Relaxed surfaces of IrLa2I2 (P-3m1)

Miller indices refer to the conventional cell with roughly a = 4.3 Å, c = 11.4 Å. A slab's termination, or an adsorbate's site, needn't be the most stable one. Unless it was free, the lattice is the bulk crystal's, which may come from another functional.

A (0001) slab (2 I, 1 Ir and 2 La atoms), relaxed in r2SCAN:
5
Lattice="4.2813 0 0 -2.1406 3.7077 0 0 0 23.2795" pbc="T T F"
I 0 2.472 7.82
La 2.141 1.236 10.044
Ir 0 0 11.64
La 0 2.472 13.235
I 2.141 1.236 15.459

A (0001) slab with H added as an adsorbate (1 H, 6 I, 3 Ir and 6 La atoms), relaxed in r2SCAN with the first 9 atoms held:
16
Lattice="0 7.4154 0 -6.4219 3.7077 0 0 0 23.2795" pbc="T T F"
I -4.281 2.472 6.57
I 0 2.472 6.57
I -2.141 6.179 6.57
La -2.141 1.236 8.794
La -4.281 4.944 8.794
La 0 4.944 8.794
Ir 0 0 10.39
Ir -2.141 3.708 10.39
Ir -4.281 7.415 10.39
La -4.257 2.458 12.026
La 0 2.5 12.026
La -2.165 6.165 12.026
H 0 0 12.086
I -2.156 1.245 14.248
I 0 4.926 14.248
I -4.266 4.952 14.248

A (0001) slab with CO added as an adsorbate (1 C, 6 I, 3 Ir, 6 La and 1 O atoms), relaxed in r2SCAN with the first 9 atoms held:
17
Lattice="0 7.4154 0 -6.4219 3.7077 0 0 0 23.2795" pbc="T T F"
I -4.281 2.472 6.57
I 0 2.472 6.57
I -2.141 6.179 6.57
La -2.141 1.236 8.794
La -4.281 4.944 8.794
La 0 4.944 8.794
Ir 0 0 10.39
Ir -2.141 3.708 10.39
Ir -4.281 7.415 10.39
La -0.001 2.472 11.984
La -2.14 6.18 11.982
La -4.282 9.886 11.982
I -2.141 1.236 14.206
I -4.282 4.944 14.209
I 0 4.944 14.206
C -6.205 6.054 17.584
O -5.45 5.618 18.297
